Relaxed structures from a DFT study of these cases:
- a single Au adatom on W(110)
- a 2-atom Au cluster on W(110)
- a 3-atom Au cluster on W(110)
- a 4-atom Au cluster on W(110)
- a 5-atom Au cluster on W(110)
- a 6-atom Au cluster on W(110)

They can include metastable forms and reference structures, such as a clean host or a free molecule. Learned potentials proposed many of the starting structures, and made any amorphous part.

A slab (Au2W96), relaxed in RPBE with the first 48 atoms held:
98
Lattice="11.0765 -7.8323 0 7.3843 10.443 0 0 0 25.4863" pbc="T T F"
W 7.384 -5.222 2.023
W 10.153 -5.222 2.023
W 3.692 -2.61 2.023
W 6.462 -2.61 2.023
W 9.231 -2.61 2.023
W 12 -2.61 2.023
W 0 0 2.023
W 2.769 0 2.023
W 5.538 0 2.023
W 8.307 0 2.023
W 11.076 0 2.023
W 13.846 0 2.023
W 1.846 2.61 2.023
W 4.615 2.61 2.023
W 7.384 2.61 2.023
W 10.153 2.61 2.023
W 12.923 2.61 2.023
W 15.692 2.61 2.023
W 3.693 5.222 2.023
W 6.462 5.222 2.023
W 9.231 5.222 2.023
W 12 5.222 2.023
W 5.538 7.832 2.023
W 8.307 7.832 2.023
W 9.231 -6.527 4.284
W 5.538 -3.916 4.284
W 8.307 -3.916 4.284
W 11.076 -3.916 4.284
W 1.846 -1.306 4.284
W 4.615 -1.306 4.284
W 7.384 -1.306 4.284
W 10.153 -1.306 4.284
W 12.923 -1.306 4.284
W 0.923 1.306 4.284
W 3.692 1.306 4.284
W 6.462 1.306 4.284
W 9.231 1.306 4.284
W 12 1.306 4.284
W 14.769 1.306 4.284
W 2.769 3.916 4.284
W 5.538 3.916 4.284
W 8.307 3.916 4.284
W 11.076 3.916 4.284
W 13.846 3.916 4.284
W 4.615 6.527 4.284
W 7.384 6.527 4.284
W 10.153 6.527 4.284
W 6.462 9.138 4.284
W 8.316 0.012 6.533
W 11.991 5.21 6.533
W 7.382 -5.218 6.561
W 10.147 -5.217 6.558
W 3.696 -2.612 6.561
W 6.461 -2.611 6.566
W 9.226 -2.609 6.561
W 11.998 -2.613 6.553
W 0.001 0.002 6.555
W 2.775 -0.004 6.558
W 5.541 -0.003 6.561
W 11.08 0 6.551
W 13.848 -0.002 6.553
W 1.845 2.609 6.555
W 4.614 2.608 6.553
W 7.383 2.614 6.551
W 10.154 2.611 6.553
W 12.924 2.607 6.551
W 15.693 2.613 6.553
W 3.691 5.22 6.552
W 6.458 5.224 6.553
W 9.227 5.221 6.551
W 5.539 7.834 6.553
W 8.309 7.835 6.553
W 9.224 -6.522 8.733
W 11.069 -3.912 8.733
W 1.852 -1.309 8.733
W 7.414 -1.262 8.748
W 10.163 -1.295 8.725
W 12.928 -1.311 8.732
W 0.923 1.306 8.734
W 3.698 1.301 8.733
W 6.468 1.317 8.725
W 9.234 1.31 8.722
W 12.001 1.304 8.732
W 14.776 1.302 8.732
W 2.769 3.915 8.731
W 5.531 3.92 8.732
W 8.306 3.917 8.732
W 11.073 3.912 8.722
W 13.839 3.904 8.725
W 4.615 6.527 8.735
W 7.378 6.532 8.732
W 10.144 6.517 8.725
W 12.892 6.484 8.748
W 6.462 9.139 8.731
W 8.302 -3.912 8.769
W 4.619 -1.308 8.767
Au 6.504 -2.642 10.895
Au 6.41 -2.599 13.463

A slab (Au2W96), relaxed in PBEsol with the first 48 atoms held:
98
Lattice="10.9275 -7.7269 0 7.285 10.3025 0 0 0 25.1433" pbc="T T F"
W 7.285 -5.151 1.995
W 10.017 -5.151 1.995
W 3.643 -2.575 1.995
W 6.375 -2.575 1.995
W 9.106 -2.575 1.995
W 11.838 -2.575 1.995
W 0 0 1.995
W 2.732 0 1.995
W 5.464 0 1.995
W 8.195 0 1.995
W 10.927 0 1.995
W 13.659 0 1.995
W 1.821 2.575 1.995
W 4.553 2.575 1.995
W 7.285 2.575 1.995
W 10.017 2.575 1.995
W 12.749 2.575 1.995
W 15.481 2.575 1.995
W 3.643 5.151 1.995
W 6.375 5.151 1.995
W 9.106 5.151 1.995
W 11.838 5.151 1.995
W 5.464 7.727 1.995
W 8.195 7.727 1.995
W 9.106 -6.439 4.227
W 5.464 -3.863 4.227
W 8.195 -3.863 4.227
W 10.927 -3.863 4.227
W 1.821 -1.288 4.227
W 4.553 -1.288 4.227
W 7.285 -1.288 4.227
W 10.017 -1.288 4.227
W 12.749 -1.288 4.227
W 0.911 1.288 4.227
W 3.643 1.288 4.227
W 6.375 1.288 4.227
W 9.106 1.288 4.227
W 11.838 1.288 4.227
W 14.57 1.288 4.227
W 2.732 3.863 4.227
W 5.464 3.863 4.227
W 8.195 3.863 4.227
W 10.927 3.863 4.227
W 13.659 3.863 4.227
W 4.553 6.439 4.227
W 7.285 6.44 4.227
W 10.017 6.44 4.227
W 6.375 9.015 4.227
W 8.204 0.013 6.441
W 11.829 5.139 6.441
W 7.283 -5.148 6.467
W 10.012 -5.148 6.465
W 3.646 -2.576 6.468
W 6.374 -2.576 6.47
W 9.103 -2.575 6.467
W 11.836 -2.578 6.461
W 0.001 0.002 6.464
W 2.737 -0.004 6.466
W 5.465 -0.003 6.468
W 10.931 0 6.459
W 13.662 -0.002 6.46
W 1.82 2.574 6.464
W 4.552 2.573 6.461
W 7.284 2.579 6.46
W 10.017 2.576 6.461
W 12.75 2.572 6.46
W 15.482 2.578 6.461
W 3.642 5.15 6.46
W 6.371 5.154 6.46
W 9.102 5.151 6.46
W 5.464 7.728 6.46
W 8.197 7.729 6.461
W 9.099 -6.432 8.616
W 8.188 -3.858 8.649
W 10.919 -3.859 8.616
W 1.829 -1.292 8.617
W 4.559 -1.292 8.649
W 10.028 -1.278 8.608
W 12.754 -1.294 8.615
W 7.32 -1.237 8.623
W 0.91 1.288 8.617
W 3.649 1.282 8.617
W 6.381 1.301 8.608
W 9.11 1.294 8.606
W 11.84 1.287 8.615
W 14.578 1.285 8.615
W 13.653 3.85 8.608
W 2.731 3.862 8.614
W 5.456 3.867 8.615
W 8.194 3.865 8.616
W 10.923 3.857 8.606
W 4.553 6.439 8.618
W 7.279 6.445 8.615
W 10.006 6.429 8.608
W 12.713 6.39 8.623
W 6.376 9.016 8.614
Au 6.401 -2.595 10.698
Au 6.332 -2.554 13.196

A slab (Au3W96), relaxed in r2SCAN+rVV10 with the first 48 atoms held:
99
Lattice="10.9521 -7.7443 0 7.3014 10.3257 0 0 0 25.2" pbc="T T F"
W 7.301 -5.163 2
W 10.039 -5.163 2
W 3.651 -2.581 2
W 6.389 -2.581 2
W 9.127 -2.581 2
W 11.865 -2.581 2
W 0 0 2
W 2.738 0 2
W 5.476 0 2
W 8.214 0 2
W 10.952 0 2
W 13.69 0 2
W 1.825 2.581 2
W 4.563 2.581 2
W 7.301 2.581 2
W 10.039 2.581 2
W 12.778 2.581 2
W 15.516 2.581 2
W 3.651 5.163 2
W 6.389 5.163 2
W 9.127 5.163 2
W 11.865 5.163 2
W 5.476 7.744 2
W 8.214 7.744 2
W 9.127 -6.454 4.236
W 5.476 -3.872 4.236
W 8.214 -3.872 4.236
W 10.952 -3.872 4.236
W 1.825 -1.291 4.236
W 4.563 -1.291 4.236
W 7.301 -1.291 4.236
W 10.039 -1.291 4.236
W 12.778 -1.291 4.236
W 0.913 1.291 4.236
W 3.651 1.291 4.236
W 6.389 1.291 4.236
W 9.127 1.291 4.236
W 11.865 1.291 4.236
W 14.603 1.291 4.236
W 2.738 3.872 4.236
W 5.476 3.872 4.236
W 8.214 3.872 4.236
W 10.952 3.872 4.236
W 13.69 3.872 4.236
W 4.563 6.454 4.236
W 7.301 6.454 4.236
W 10.039 6.454 4.236
W 6.389 9.035 4.236
W 7.303 -5.161 6.478
W 10.043 -5.167 6.484
W 12.773 -5.16 6.504
W 6.385 -2.577 6.486
W 9.129 -2.583 6.484
W 11.87 -2.583 6.484
W 2.728 -0.014 6.472
W 5.48 -0.003 6.481
W 8.209 0.002 6.486
W 10.951 -0.002 6.478
W 13.688 0.005 6.477
W 16.426 0.002 6.473
W 4.573 2.595 6.472
W 7.305 2.582 6.483
W 10.041 2.578 6.478
W 12.775 2.583 6.478
W 15.51 2.582 6.477
W 3.657 5.171 6.475
W 6.4 5.172 6.462
W 9.134 5.158 6.474
W 11.869 5.162 6.477
W 8.209 7.731 6.462
W 10.953 7.741 6.483
W 7.296 10.317 6.474
W 8.22 -3.877 8.64
W 10.046 -1.295 8.64
W 12.78 -1.285 8.638
W 15.52 -1.281 8.63
W 3.701 1.254 8.597
W 9.127 1.292 8.645
W 11.861 1.296 8.642
W 14.592 1.298 8.641
W 17.333 1.283 8.63
W 8.227 3.87 8.638
W 10.963 3.865 8.643
W 13.684 3.874 8.642
W 16.423 3.868 8.638
W 10.046 6.442 8.638
W 7.304 6.452 8.624
W 12.776 6.453 8.645
W 11.819 -6.505 8.692
W 10.934 -3.859 8.688
W 13.722 -3.811 8.691
W 4.56 -1.306 8.675
W 7.295 -1.286 8.651
W 6.402 1.299 8.675
W 5.519 3.913 8.65
W 9.102 8.982 8.651
Au 12.363 -4.872 10.799
Au 2.584 0.173 10.765
Au 4.344 2.673 10.76

A slab (Au3W96), relaxed in r2SCAN+rVV10 with the first 48 atoms held:
99
Lattice="10.9521 -7.7443 0 7.3014 10.3257 0 0 0 25.2" pbc="T T F"
W 7.301 -5.163 2
W 10.039 -5.163 2
W 3.651 -2.581 2
W 6.389 -2.581 2
W 9.127 -2.581 2
W 11.865 -2.581 2
W 0 0 2
W 2.738 0 2
W 5.476 0 2
W 8.214 0 2
W 10.952 0 2
W 13.69 0 2
W 1.825 2.581 2
W 4.563 2.581 2
W 7.301 2.581 2
W 10.039 2.581 2
W 12.778 2.581 2
W 15.516 2.581 2
W 3.651 5.163 2
W 6.389 5.163 2
W 9.127 5.163 2
W 11.865 5.163 2
W 5.476 7.744 2
W 8.214 7.744 2
W 9.127 -6.454 4.236
W 5.476 -3.872 4.236
W 8.214 -3.872 4.236
W 10.952 -3.872 4.236
W 1.825 -1.291 4.236
W 4.563 -1.291 4.236
W 7.301 -1.291 4.236
W 10.039 -1.291 4.236
W 12.778 -1.291 4.236
W 0.913 1.291 4.236
W 3.651 1.291 4.236
W 6.389 1.291 4.236
W 9.127 1.291 4.236
W 11.865 1.291 4.236
W 14.603 1.291 4.236
W 2.738 3.872 4.236
W 5.476 3.872 4.236
W 8.214 3.872 4.236
W 10.952 3.872 4.236
W 13.69 3.872 4.236
W 4.563 6.454 4.236
W 7.301 6.454 4.236
W 10.039 6.454 4.236
W 6.389 9.035 4.236
W 7.301 -5.159 6.483
W 10.044 -5.15 6.462
W 6.385 -2.58 6.477
W 9.12 -2.576 6.474
W 11.854 -2.59 6.462
W 0.005 0.009 6.475
W 2.744 0 6.477
W 5.478 -0.002 6.477
W 8.212 0.003 6.477
W 10.948 -0.001 6.483
W 13.681 -0.014 6.473
W 1.828 2.58 6.474
W 4.566 2.576 6.477
W 7.303 2.584 6.478
W 10.045 2.58 6.486
W 12.774 2.584 6.481
W 15.525 2.595 6.473
W 3.644 5.155 6.475
W 6.383 5.164 6.484
W 9.125 5.164 6.484
W 11.868 5.158 6.486
W 5.48 7.742 6.504
W 8.211 7.749 6.484
W 10.95 7.742 6.478
W 5.477 -3.871 8.645
W 8.207 -3.861 8.638
W 10.95 -3.871 8.624
W 1.831 -1.287 8.639
W 4.569 -1.293 8.642
W 7.291 -1.283 8.643
W 10.026 -1.288 8.638
W 0.921 1.298 8.63
W 3.66 1.284 8.641
W 6.392 1.286 8.642
W 9.126 1.289 8.645
W 14.551 1.328 8.599
W 2.734 3.862 8.63
W 5.474 3.866 8.639
W 8.209 3.875 8.64
W 10.035 6.458 8.64
W 9.15 -6.4 8.651
W 12.735 -1.331 8.651
W 11.849 1.282 8.675
W 10.96 3.867 8.651
W 13.693 3.889 8.675
W 4.533 6.395 8.691
W 7.321 6.44 8.687
W 6.434 9.083 8.692
Au 13.911 -0.089 10.763
Au 15.673 2.403 10.763
Au 5.893 7.449 10.8

A slab (Au3W96), relaxed in r2SCAN+rVV10 with the first 48 atoms held:
99
Lattice="10.9521 -7.7443 0 7.3014 10.3257 0 0 0 25.2" pbc="T T F"
W 7.301 -5.163 2
W 10.039 -5.163 2
W 3.651 -2.581 2
W 6.389 -2.581 2
W 9.127 -2.581 2
W 11.865 -2.581 2
W 0 0 2
W 2.738 0 2
W 5.476 0 2
W 8.214 0 2
W 10.952 0 2
W 13.69 0 2
W 1.825 2.581 2
W 4.563 2.581 2
W 7.301 2.581 2
W 10.039 2.581 2
W 12.778 2.581 2
W 15.516 2.581 2
W 3.651 5.163 2
W 6.389 5.163 2
W 9.127 5.163 2
W 11.865 5.163 2
W 5.476 7.744 2
W 8.214 7.744 2
W 9.127 -6.454 4.236
W 5.476 -3.872 4.236
W 8.214 -3.872 4.236
W 10.952 -3.872 4.236
W 1.825 -1.291 4.236
W 4.563 -1.291 4.236
W 7.301 -1.291 4.236
W 10.039 -1.291 4.236
W 12.778 -1.291 4.236
W 0.913 1.291 4.236
W 3.651 1.291 4.236
W 6.389 1.291 4.236
W 9.127 1.291 4.236
W 11.865 1.291 4.236
W 14.603 1.291 4.236
W 2.738 3.872 4.236
W 5.476 3.872 4.236
W 8.214 3.872 4.236
W 10.952 3.872 4.236
W 13.69 3.872 4.236
W 4.563 6.454 4.236
W 7.301 6.454 4.236
W 10.039 6.454 4.236
W 6.389 9.035 4.236
W 7.312 -5.152 6.461
W 10.046 -5.163 6.478
W 3.649 -2.579 6.478
W 6.387 -2.579 6.477
W 9.128 -2.584 6.477
W 11.866 -2.584 6.478
W 2.735 0.002 6.478
W 5.47 0 6.478
W 8.204 -0.011 6.462
W 10.941 -0.007 6.467
W 13.685 0.003 6.488
W 16.423 0.001 6.486
W 1.829 2.58 6.478
W 4.565 2.585 6.478
W 7.303 2.581 6.486
W 10.038 2.584 6.497
W 12.779 2.579 6.496
W 15.515 2.582 6.486
W 3.653 5.166 6.482
W 6.393 5.162 6.485
W 9.132 5.16 6.488
W 11.876 5.17 6.467
W 8.212 7.741 6.482
W 7.3 10.322 6.478
W 9.141 -6.453 8.637
W 5.485 -3.864 8.626
W 8.215 -3.87 8.634
W 10.961 -3.876 8.64
W 1.823 -1.29 8.641
W 4.554 -1.287 8.64
W 7.301 -1.292 8.634
W 10.03 -1.299 8.627
W 12.772 -1.3 8.637
W 15.511 -1.284 8.644
W 0.918 1.284 8.645
W 3.646 1.297 8.645
W 6.374 1.29 8.637
W 17.331 1.298 8.642
W 2.74 3.871 8.641
W 5.485 3.865 8.642
W 7.306 6.447 8.644
W 10.045 6.463 8.637
W 9.094 1.246 8.656
W 11.833 1.236 8.662
W 14.607 1.303 8.697
W 8.209 3.86 8.696
W 10.984 3.926 8.663
W 13.724 3.917 8.655
Au 12.996 2.394 10.759
Au 9.815 2.776 10.759
Au 11.408 2.603 12.844

A slab (Au3W96), relaxed in r2SCAN+rVV10 with the first 48 atoms held:
99
Lattice="10.9521 -7.7443 0 7.3014 10.3257 0 0 0 25.2" pbc="T T F"
W 7.301 -5.163 2
W 10.039 -5.163 2
W 3.651 -2.581 2
W 6.389 -2.581 2
W 9.127 -2.581 2
W 11.865 -2.581 2
W 0 0 2
W 2.738 0 2
W 5.476 0 2
W 8.214 0 2
W 10.952 0 2
W 13.69 0 2
W 1.825 2.581 2
W 4.563 2.581 2
W 7.301 2.581 2
W 10.039 2.581 2
W 12.778 2.581 2
W 15.516 2.581 2
W 3.651 5.163 2
W 6.389 5.163 2
W 9.127 5.163 2
W 11.865 5.163 2
W 5.476 7.744 2
W 8.214 7.744 2
W 9.127 -6.454 4.236
W 5.476 -3.872 4.236
W 8.214 -3.872 4.236
W 10.952 -3.872 4.236
W 1.825 -1.291 4.236
W 4.563 -1.291 4.236
W 7.301 -1.291 4.236
W 10.039 -1.291 4.236
W 12.778 -1.291 4.236
W 0.913 1.291 4.236
W 3.651 1.291 4.236
W 6.389 1.291 4.236
W 9.127 1.291 4.236
W 11.865 1.291 4.236
W 14.603 1.291 4.236
W 2.738 3.872 4.236
W 5.476 3.872 4.236
W 8.214 3.872 4.236
W 10.952 3.872 4.236
W 13.69 3.872 4.236
W 4.563 6.454 4.236
W 7.301 6.454 4.236
W 10.039 6.454 4.236
W 6.389 9.035 4.236
W 7.298 -5.16 6.474
W 10.03 -5.172 6.462
W 12.773 -5.163 6.488
W 3.65 -2.581 6.479
W 6.388 -2.58 6.48
W 9.127 -2.585 6.487
W 11.856 -2.591 6.475
W 0.002 -0.001 6.474
W 2.741 0 6.478
W 5.476 0.002 6.481
W 8.218 -0.002 6.484
W 10.95 0.002 6.481
W 13.696 0.012 6.475
W 16.427 0.004 6.488
W 4.561 2.585 6.479
W 7.301 2.582 6.483
W 10.043 2.579 6.484
W 12.781 2.582 6.487
W 15.521 2.593 6.462
W 3.651 5.163 6.483
W 6.384 5.164 6.479
W 9.125 5.162 6.481
W 11.863 5.163 6.48
W 8.215 7.741 6.479
W 9.124 -6.452 8.62
W 5.464 -3.864 8.641
W 8.212 -3.876 8.64
W 1.834 -1.297 8.642
W 4.562 -1.295 8.643
W 7.299 -1.291 8.645
W 12.746 -1.268 8.623
W 0.91 1.282 8.639
W 3.648 1.29 8.643
W 6.385 1.292 8.639
W 9.129 1.289 8.645
W 5.458 3.885 8.641
W 8.212 3.875 8.639
W 10.951 3.875 8.645
W 13.694 3.875 8.64
W 7.301 6.456 8.643
W 10.043 6.456 8.643
W 6.396 9.041 8.639
W 10.921 -3.907 8.674
W 10.024 -1.289 8.658
W 11.858 1.304 8.658
W 14.626 1.331 8.675
W 2.736 3.842 8.666
W 4.591 6.466 8.665
Au 12.19 -2.78 10.769
Au 13.987 -0.241 10.769
Au 12.92 -1.391 12.884

A slab (Au3W96), relaxed in RPBE with the first 48 atoms held:
99
Lattice="11.0765 -7.8323 0 7.3843 10.443 0 0 0 25.4863" pbc="T T F"
W 7.384 -5.222 2.023
W 10.153 -5.222 2.023
W 3.692 -2.61 2.023
W 6.462 -2.61 2.023
W 9.231 -2.61 2.023
W 12 -2.61 2.023
W 0 0 2.023
W 2.769 0 2.023
W 5.538 0 2.023
W 8.307 0 2.023
W 11.076 0 2.023
W 13.846 0 2.023
W 1.846 2.61 2.023
W 4.615 2.61 2.023
W 7.384 2.61 2.023
W 10.153 2.61 2.023
W 12.923 2.61 2.023
W 15.692 2.61 2.023
W 3.693 5.222 2.023
W 6.462 5.222 2.023
W 9.231 5.222 2.023
W 12 5.222 2.023
W 5.538 7.832 2.023
W 8.307 7.832 2.023
W 9.231 -6.527 4.284
W 5.538 -3.916 4.284
W 8.307 -3.916 4.284
W 11.076 -3.916 4.284
W 1.846 -1.306 4.284
W 4.615 -1.306 4.284
W 7.384 -1.306 4.284
W 10.153 -1.306 4.284
W 12.923 -1.306 4.284
W 0.923 1.306 4.284
W 3.692 1.306 4.284
W 6.462 1.306 4.284
W 9.231 1.306 4.284
W 12 1.306 4.284
W 14.769 1.306 4.284
W 2.769 3.916 4.284
W 5.538 3.916 4.284
W 8.307 3.916 4.284
W 11.076 3.916 4.284
W 13.846 3.916 4.284
W 4.615 6.527 4.284
W 7.384 6.527 4.284
W 10.153 6.527 4.284
W 6.462 9.138 4.284
W 11.079 -7.823 6.549
W 10.158 -5.208 6.533
W 6.457 -2.61 6.55
W 9.223 -2.606 6.547
W 11.989 -2.619 6.534
W 14.761 -2.616 6.549
W 5.54 -0.001 6.55
W 8.305 0.003 6.55
W 1.849 2.609 6.547
W 7.386 2.613 6.55
W 11.075 7.83 6.55
W 7.384 -5.219 6.556
W 2.774 -0.001 6.55
W 11.075 -0.001 6.556
W 13.838 -0.014 6.551
W 4.617 2.607 6.55
W 10.159 2.609 6.558
W 12.923 2.611 6.559
W 15.702 2.622 6.55
W 6.454 5.224 6.557
W 9.228 5.223 6.555
W 12.003 5.217 6.558
W 5.541 7.83 6.582
W 8.303 7.838 6.557
W 9.251 -6.478 8.743
W 5.54 -3.911 8.736
W 8.301 -3.905 8.728
W 11.075 -3.915 8.713
W 1.854 -1.299 8.728
W 4.62 -1.306 8.733
W 7.375 -1.299 8.734
W 10.141 -1.303 8.728
W 12.883 -1.341 8.744
W 0.931 1.313 8.722
W 3.701 1.299 8.733
W 6.464 1.301 8.733
W 9.226 1.302 8.736
W 14.721 1.339 8.721
W 2.765 3.907 8.722
W 5.535 3.907 8.728
W 8.302 3.916 8.73
W 11.079 3.915 8.74
W 10.152 6.532 8.73
W 11.979 1.3 8.762
W 13.844 3.936 8.762
W 4.589 6.478 8.791
W 7.409 6.51 8.776
W 6.499 9.178 8.791
Au 14.071 -0.143 10.932
Au 15.901 2.446 10.932
Au 6.046 7.472 10.962

A slab (Au3W96), relaxed in PBEsol with the first 48 atoms held:
99
Lattice="10.9275 -7.7269 0 7.285 10.3025 0 0 0 25.1433" pbc="T T F"
W 7.285 -5.151 1.995
W 10.017 -5.151 1.995
W 3.643 -2.575 1.995
W 6.375 -2.575 1.995
W 9.106 -2.575 1.995
W 11.838 -2.575 1.995
W 0 0 1.995
W 2.732 0 1.995
W 5.464 0 1.995
W 8.195 0 1.995
W 10.927 0 1.995
W 13.659 0 1.995
W 1.821 2.575 1.995
W 4.553 2.575 1.995
W 7.285 2.575 1.995
W 10.017 2.575 1.995
W 12.749 2.575 1.995
W 15.481 2.575 1.995
W 3.643 5.151 1.995
W 6.375 5.151 1.995
W 9.106 5.151 1.995
W 11.838 5.151 1.995
W 5.464 7.727 1.995
W 8.195 7.727 1.995
W 9.106 -6.439 4.227
W 5.464 -3.863 4.227
W 8.195 -3.863 4.227
W 10.927 -3.863 4.227
W 1.821 -1.288 4.227
W 4.553 -1.288 4.227
W 7.285 -1.288 4.227
W 10.017 -1.288 4.227
W 12.749 -1.288 4.227
W 0.911 1.288 4.227
W 3.643 1.288 4.227
W 6.375 1.288 4.227
W 9.106 1.288 4.227
W 11.838 1.288 4.227
W 14.57 1.288 4.227
W 2.732 3.863 4.227
W 5.464 3.863 4.227
W 8.195 3.863 4.227
W 10.927 3.863 4.227
W 13.659 3.863 4.227
W 4.553 6.439 4.227
W 7.285 6.44 4.227
W 10.017 6.44 4.227
W 6.375 9.015 4.227
W 10.021 -5.138 6.443
W 11.827 -2.584 6.443
W 10.932 -7.717 6.456
W 7.285 -5.148 6.464
W 6.37 -2.575 6.458
W 9.099 -2.57 6.455
W 14.562 -2.583 6.456
W 2.737 -0.001 6.459
W 5.466 -0.001 6.458
W 8.193 0.004 6.458
W 10.924 -0.001 6.464
W 13.649 -0.016 6.451
W 1.824 2.574 6.456
W 4.556 2.571 6.459
W 7.287 2.579 6.459
W 10.023 2.574 6.468
W 12.746 2.578 6.462
W 15.492 2.591 6.451
W 11.842 5.146 6.468
W 6.368 5.154 6.466
W 9.104 5.153 6.467
W 5.468 7.724 6.485
W 8.191 7.732 6.466
W 10.925 7.724 6.459
W 9.13 -6.383 8.628
W 5.465 -3.862 8.619
W 8.189 -3.85 8.612
W 10.925 -3.862 8.597
W 1.829 -1.282 8.612
W 4.557 -1.289 8.615
W 7.275 -1.28 8.616
W 10.002 -1.286 8.612
W 12.704 -1.329 8.628
W 0.92 1.297 8.605
W 3.652 1.281 8.615
W 6.377 1.284 8.615
W 9.105 1.286 8.619
W 14.516 1.326 8.565
W 2.726 3.852 8.605
W 5.461 3.855 8.612
W 8.191 3.866 8.615
W 10.935 3.858 8.625
W 10.013 6.443 8.615
W 11.824 1.276 8.65
W 13.666 3.881 8.65
W 4.52 6.38 8.665
W 7.302 6.427 8.662
W 6.419 9.066 8.664
Au 13.908 -0.092 10.724
Au 15.649 2.372 10.724
Au 5.88 7.433 10.766

A slab (Au3W96), relaxed in RPBE with the first 48 atoms held:
99
Lattice="11.0765 -7.8323 0 7.3843 10.443 0 0 0 25.4863" pbc="T T F"
W 7.384 -5.222 2.023
W 10.153 -5.222 2.023
W 3.692 -2.61 2.023
W 6.462 -2.61 2.023
W 9.231 -2.61 2.023
W 12 -2.61 2.023
W 0 0 2.023
W 2.769 0 2.023
W 5.538 0 2.023
W 8.307 0 2.023
W 11.076 0 2.023
W 13.846 0 2.023
W 1.846 2.61 2.023
W 4.615 2.61 2.023
W 7.384 2.61 2.023
W 10.153 2.61 2.023
W 12.923 2.61 2.023
W 15.692 2.61 2.023
W 3.693 5.222 2.023
W 6.462 5.222 2.023
W 9.231 5.222 2.023
W 12 5.222 2.023
W 5.538 7.832 2.023
W 8.307 7.832 2.023
W 9.231 -6.527 4.284
W 5.538 -3.916 4.284
W 8.307 -3.916 4.284
W 11.076 -3.916 4.284
W 1.846 -1.306 4.284
W 4.615 -1.306 4.284
W 7.384 -1.306 4.284
W 10.153 -1.306 4.284
W 12.923 -1.306 4.284
W 0.923 1.306 4.284
W 3.692 1.306 4.284
W 6.462 1.306 4.284
W 9.231 1.306 4.284
W 12 1.306 4.284
W 14.769 1.306 4.284
W 2.769 3.916 4.284
W 5.538 3.916 4.284
W 8.307 3.916 4.284
W 11.076 3.916 4.284
W 13.846 3.916 4.284
W 4.615 6.527 4.284
W 7.384 6.527 4.284
W 10.153 6.527 4.284
W 6.462 9.138 4.284
W 7.394 -5.211 6.535
W 10.16 -5.221 6.55
W 6.46 -2.609 6.549
W 9.232 -2.613 6.549
W 5.532 0 6.55
W 8.298 -0.01 6.535
W 11.065 -0.006 6.54
W 12.011 5.227 6.54
W 3.691 -2.608 6.55
W 12.001 -2.613 6.55
W 2.766 0.002 6.551
W 13.84 0.004 6.562
W 16.609 0.002 6.559
W 1.849 2.609 6.551
W 4.617 2.614 6.551
W 7.386 2.611 6.559
W 10.152 2.612 6.571
W 12.924 2.61 6.57
W 15.691 2.611 6.559
W 3.695 5.225 6.554
W 6.467 5.22 6.558
W 9.236 5.218 6.562
W 8.305 7.829 6.554
W 7.383 10.44 6.551
W 9.244 -6.524 8.728
W 5.548 -3.908 8.717
W 8.308 -3.914 8.724
W 11.085 -3.92 8.73
W 1.844 -1.304 8.732
W 4.607 -1.302 8.73
W 7.384 -1.308 8.724
W 10.144 -1.313 8.718
W 12.916 -1.316 8.728
W 15.687 -1.3 8.735
W 0.928 1.3 8.735
W 3.687 1.311 8.735
W 6.448 1.303 8.728
W 17.528 1.314 8.733
W 2.772 3.915 8.732
W 5.548 3.908 8.733
W 7.389 6.521 8.735
W 10.16 6.537 8.728
W 9.201 1.265 8.754
W 11.973 1.254 8.756
W 14.775 1.316 8.79
W 8.3 3.906 8.79
W 11.104 3.967 8.757
W 13.875 3.957 8.753
Au 13.162 2.403 10.92
Au 9.909 2.824 10.92
Au 11.534 2.616 13.064

A slab (Au3W96), relaxed in PBEsol with the first 48 atoms held:
99
Lattice="10.9275 -7.7269 0 7.285 10.3025 0 0 0 25.1433" pbc="T T F"
W 7.285 -5.151 1.995
W 10.017 -5.151 1.995
W 3.643 -2.575 1.995
W 6.375 -2.575 1.995
W 9.106 -2.575 1.995
W 11.838 -2.575 1.995
W 0 0 1.995
W 2.732 0 1.995
W 5.464 0 1.995
W 8.195 0 1.995
W 10.927 0 1.995
W 13.659 0 1.995
W 1.821 2.575 1.995
W 4.553 2.575 1.995
W 7.285 2.575 1.995
W 10.017 2.575 1.995
W 12.749 2.575 1.995
W 15.481 2.575 1.995
W 3.643 5.151 1.995
W 6.375 5.151 1.995
W 9.106 5.151 1.995
W 11.838 5.151 1.995
W 5.464 7.727 1.995
W 8.195 7.727 1.995
W 9.106 -6.439 4.227
W 5.464 -3.863 4.227
W 8.195 -3.863 4.227
W 10.927 -3.863 4.227
W 1.821 -1.288 4.227
W 4.553 -1.288 4.227
W 7.285 -1.288 4.227
W 10.017 -1.288 4.227
W 12.749 -1.288 4.227
W 0.911 1.288 4.227
W 3.643 1.288 4.227
W 6.375 1.288 4.227
W 9.106 1.288 4.227
W 11.838 1.288 4.227
W 14.57 1.288 4.227
W 2.732 3.863 4.227
W 5.464 3.863 4.227
W 8.195 3.863 4.227
W 10.927 3.863 4.227
W 13.659 3.863 4.227
W 4.553 6.439 4.227
W 7.285 6.44 4.227
W 10.017 6.44 4.227
W 6.375 9.015 4.227
W 7.296 -5.14 6.442
W 8.185 -0.011 6.442
W 10.916 -0.007 6.448
W 11.849 5.158 6.448
W 10.023 -5.151 6.458
W 3.641 -2.573 6.458
W 6.373 -2.573 6.457
W 9.107 -2.578 6.457
W 11.839 -2.578 6.458
W 2.728 0.002 6.459
W 5.457 0 6.458
W 13.654 0.003 6.468
W 16.386 0.001 6.466
W 1.825 2.574 6.459
W 4.555 2.579 6.459
W 7.286 2.575 6.466
W 10.015 2.578 6.477
W 12.75 2.573 6.477
W 15.48 2.576 6.467
W 9.111 5.148 6.468
W 3.645 5.154 6.463
W 6.379 5.15 6.466
W 8.193 7.724 6.463
W 7.283 10.299 6.459
W 9.121 -6.438 8.611
W 5.473 -3.855 8.6
W 8.196 -3.862 8.608
W 10.937 -3.867 8.613
W 1.819 -1.287 8.615
W 4.544 -1.284 8.613
W 7.284 -1.289 8.608
W 10.008 -1.296 8.6
W 12.743 -1.297 8.611
W 15.476 -1.281 8.618
W 9.073 1.244 8.63
W 11.807 1.233 8.636
W 0.916 1.282 8.618
W 3.638 1.294 8.618
W 6.36 1.287 8.611
W 17.292 1.295 8.616
W 2.734 3.862 8.615
W 5.473 3.856 8.615
W 10.96 3.917 8.637
W 13.693 3.908 8.629
W 7.289 6.433 8.618
W 10.023 6.448 8.611
W 14.574 1.3 8.671
W 8.19 3.852 8.67
Au 12.967 2.389 10.728
Au 9.793 2.77 10.729
Au 11.382 2.598 12.808
